Relaxed point defects in YbRh2Ge2 (P4/nmm)

Each is one defect in a periodic cell, named by the atoms that it adds and removes. Nearby atoms may have rearranged, and its site needn't be the most stable one. Unless it was free, the lattice is the bulk crystal's, which may come from another functional.

One interstitial He atom (Ge20HeRh20Yb10), relaxed in PBEsol with the lattice free:
51
Lattice="8.2619 -4.1309 -0.0001 4.1309 8.2619 0.0002 0 -0.0002 10.1704" pbc="T T T"
Rh 7.169 -3.094 0.018
Rh 9.284 -0.982 0.018
Rh 3.135 1.034 0.018
Rh 7.23 1.054 0.02
Rh 5.17 3.088 0.02
Rh 9.264 3.114 0.02
Rh 7.204 5.148 0.02
Rh 5.15 7.184 0.018
Ge 3.122 -1.064 1.338
Ge 7.182 -0.996 1.338
Ge 3.12 3.137 1.338
Ge 11.315 3.065 1.338
Ge 7.217 3.101 1.378
Yb 1.021 1.035 2.047
Yb 5.166 1.028 2.573
Yb 9.29 1.049 2.573
Yb 5.145 5.153 2.573
Yb 9.269 5.173 2.573
Rh 7.296 -1.09 3.775
Rh 3.007 -0.97 3.775
Rh 3.027 3.022 3.776
Rh 7.217 3.101 3.81
Rh 11.408 3.18 3.776
He 1.021 1.035 3.959
Ge 5.152 -1.03 4.995
Ge 3.086 5.166 4.995
Ge 7.274 0.999 5.077
Ge 5.116 3.044 5.077
Ge 9.319 3.158 5.077
Ge 7.161 5.202 5.077
Ge 7.203 -3.082 5.229
Ge 9.296 -1.016 5.229
Ge 3.101 1.022 5.23
Ge 5.138 7.217 5.23
Rh 5.222 0.973 6.419
Rh 9.345 1.106 6.419
Rh 5.089 5.096 6.419
Rh 9.212 5.229 6.419
Rh 1.021 1.035 6.577
Yb 7.217 3.101 7.59
Yb 3.07 -1.027 7.669
Yb 7.233 -1.034 7.669
Yb 3.083 3.085 7.669
Yb 11.352 3.117 7.669
Ge 5.192 1.043 8.845
Ge 9.275 1.075 8.845
Ge 5.16 5.126 8.845
Ge 9.243 5.158 8.845
Ge 1.021 1.035 8.956
Rh 5.152 -1.03 10.152
Rh 3.086 5.166 10.152
